Relaxed structures from a DFT study of the reaction GaCH3(g) + H* → GaH(CH3)* (insertion in a surface bond) at a surface P atom on H-covered GaP(001)-2×2

They can include metastable forms and reference structures, such as a clean host or a free molecule. Learned potentials proposed many of the starting structures, and made any amorphous part.

A slab (CGa25H19P32), relaxed in r2SCAN+rVV10 with the first 28 atoms held:
77
Lattice="10.8736 0 0 0 10.8736 0 0 0 27.5" pbc="T T F"
H 0.59 0.59 6
H 6.027 0.59 6
H 2.128 2.128 6
H 7.565 2.128 6
H 4.846 4.846 6
H 10.283 4.846 6
H 0.59 6.027 6
H 6.027 6.027 6
H 2.128 7.565 6
H 7.565 7.565 6
H 4.846 10.283 6
H 10.283 10.283 6
P 1.359 1.359 6.929
P 6.796 1.359 6.929
P 4.078 4.078 6.929
P 9.514 4.078 6.929
P 1.359 6.796 6.929
P 6.796 6.796 6.929
P 4.078 9.514 6.929
P 9.514 9.514 6.929
Ga 2.718 0 8.288
Ga 8.155 0 8.288
Ga 0 2.718 8.288
Ga 5.437 2.718 8.288
Ga 2.718 5.437 8.288
Ga 8.155 5.437 8.288
Ga 0 8.155 8.288
Ga 5.437 8.155 8.288
P 9.468 1.427 9.645
P 6.866 4.033 9.642
P 1.353 4.11 9.643
P 4.035 6.868 9.646
P 1.427 9.47 9.641
P 6.79 9.548 9.644
P 4.113 1.351 9.653
P 9.551 6.786 9.656
Ga 0.026 0.023 10.852
Ga 2.773 2.78 10.904
Ga 5.471 5.464 10.852
Ga 8.213 8.22 10.903
Ga 5.475 0.022 11.126
Ga 0.041 5.456 11.128
Ga 2.77 8.217 11.148
Ga 8.206 2.776 11.15
P 1.387 1.399 12.147
P 4.122 4.139 12.183
P 6.824 6.848 12.153
P 9.56 9.567 12.193
P 6.84 1.403 12.565
P 9.563 4.104 12.592
P 1.417 6.831 12.559
P 4.115 9.559 12.585
Ga 2.699 0.258 13.712
Ga 5.276 2.819 13.719
Ga 8.12 5.671 13.695
Ga 5.527 7.996 13.741
Ga 10.758 8.256 13.712
Ga 0.112 2.537 13.751
Ga 2.956 5.422 13.756
Ga 8.391 10.861 13.752
P 2.053 3.47 14.87
P 6.2 4.759 14.855
P 7.409 8.966 14.854
P 0.782 10.188 14.851
P 3.634 1.887 15.135
P 9.118 7.322 15.112
P 10.077 0.874 15.174
P 4.63 6.329 15.167
Ga 10.317 5.346 15.956
H 1.765 3.753 16.225
H 6.544 4.438 16.188
H 7.088 9.27 16.197
H 1.124 9.853 16.182
H 8.757 3.474 16.808
C 9.396 4.204 17.314
H 10.125 3.639 17.9
H 8.781 4.802 17.988

A slab (CGa25H19P32), relaxed in r2SCAN+rVV10 with the first 28 atoms held:
77
Lattice="10.8736 0 0 0 10.8736 0 0 0 27.5" pbc="T T F"
H 0.59 0.59 6
H 6.027 0.59 6
H 2.128 2.128 6
H 7.565 2.128 6
H 4.846 4.846 6
H 10.283 4.846 6
H 0.59 6.027 6
H 6.027 6.027 6
H 2.128 7.565 6
H 7.565 7.565 6
H 4.846 10.283 6
H 10.283 10.283 6
P 1.359 1.359 6.929
P 6.796 1.359 6.929
P 4.078 4.078 6.929
P 9.514 4.078 6.929
P 1.359 6.796 6.929
P 6.796 6.796 6.929
P 4.078 9.514 6.929
P 9.514 9.514 6.929
Ga 2.718 0 8.288
Ga 8.155 0 8.288
Ga 0 2.718 8.288
Ga 5.437 2.718 8.288
Ga 2.718 5.437 8.288
Ga 8.155 5.437 8.288
Ga 0 8.155 8.288
Ga 5.437 8.155 8.288
P 9.462 1.433 9.647
P 6.866 4.029 9.641
P 1.355 4.109 9.643
P 4.028 6.87 9.647
P 1.432 9.467 9.641
P 6.789 9.549 9.643
P 4.115 1.349 9.654
P 9.551 6.787 9.653
Ga 0.027 0.024 10.837
Ga 5.469 5.465 10.84
Ga 2.774 2.777 10.903
Ga 8.21 8.217 10.901
Ga 5.476 0.02 11.127
Ga 0.04 5.455 11.122
Ga 8.201 2.78 11.162
Ga 2.773 8.222 11.162
P 1.385 1.393 12.138
P 6.826 6.833 12.137
P 4.128 4.136 12.177
P 9.564 9.571 12.176
P 6.838 1.389 12.58
P 9.559 4.119 12.591
P 1.403 6.836 12.567
P 4.136 9.553 12.605
Ga 2.671 0.228 13.703
Ga 0.089 2.531 13.723
Ga 5.294 2.837 13.719
Ga 2.975 5.438 13.734
Ga 8.132 5.692 13.705
Ga 5.557 7.971 13.743
Ga 10.71 8.25 13.719
Ga 8.405 10.845 13.756
P 1.989 3.521 14.828
P 6.217 4.762 14.858
P 7.491 8.901 14.859
P 0.766 10.181 14.853
P 3.557 1.953 15.088
P 9.058 7.326 15.131
P 10.074 0.882 15.172
P 4.638 6.322 15.174
H 6.701 1.153 15.861
H 1.699 3.819 16.18
H 6.577 4.456 16.193
H 7.177 9.221 16.197
H 1.119 9.858 16.184
H 5.621 0.046 16.72
C 6.175 0.987 16.809
Ga 4.874 2.516 17.299
H 6.933 0.869 17.587

A slab (CGa25H19P32), relaxed in r2SCAN+rVV10 with the first 28 atoms held:
77
Lattice="10.8736 0 0 0 10.8736 0 0 0 27.5" pbc="T T F"
H 0.59 0.59 6
H 6.027 0.59 6
H 2.128 2.128 6
H 7.565 2.128 6
H 4.846 4.846 6
H 10.283 4.846 6
H 0.59 6.027 6
H 6.027 6.027 6
H 2.128 7.565 6
H 7.565 7.565 6
H 4.846 10.283 6
H 10.283 10.283 6
P 1.359 1.359 6.929
P 6.796 1.359 6.929
P 4.078 4.078 6.929
P 9.514 4.078 6.929
P 1.359 6.796 6.929
P 6.796 6.796 6.929
P 4.078 9.514 6.929
P 9.514 9.514 6.929
Ga 2.718 0 8.288
Ga 8.155 0 8.288
Ga 0 2.718 8.288
Ga 5.437 2.718 8.288
Ga 2.718 5.437 8.288
Ga 8.155 5.437 8.288
Ga 0 8.155 8.288
Ga 5.437 8.155 8.288
P 4.114 1.348 9.649
P 6.866 4.031 9.641
P 1.354 4.112 9.641
P 9.548 6.789 9.648
P 1.431 9.466 9.643
P 6.79 9.546 9.644
P 9.465 1.432 9.651
P 4.027 6.872 9.652
Ga 0.029 0.022 10.846
Ga 5.467 5.463 10.843
Ga 2.773 2.775 10.896
Ga 8.213 8.218 10.902
Ga 5.47 0.017 11.122
Ga 0.041 5.467 11.115
Ga 8.205 2.786 11.163
Ga 2.766 8.22 11.17
P 1.395 1.39 12.138
P 6.834 6.826 12.141
P 4.13 4.125 12.173
P 9.574 9.558 12.184
P 6.832 1.39 12.564
P 9.572 4.134 12.586
P 1.389 6.841 12.578
P 4.12 9.564 12.611
Ga 2.676 0.262 13.739
Ga 0.103 2.547 13.708
Ga 5.27 2.804 13.722
Ga 2.939 5.404 13.718
Ga 8.158 5.707 13.716
Ga 5.573 8.002 13.715
Ga 8.404 10.861 13.724
Ga 10.716 8.267 13.769
P 2.027 3.48 14.841
P 6.265 4.712 14.829
P 7.478 8.929 14.854
P 0.743 10.224 14.873
P 10.046 0.923 15.143
P 4.683 6.269 15.086
P 3.603 1.919 15.152
P 9.04 7.353 15.168
H 2.327 7.909 15.734
H 1.685 3.813 16.172
H 6.567 4.427 16.181
H 7.119 9.243 16.186
H 1.064 9.934 16.214
H 1.92 6.512 16.737
C 2.375 7.511 16.757
H 1.764 8.143 17.406
Ga 4.318 7.35 17.472
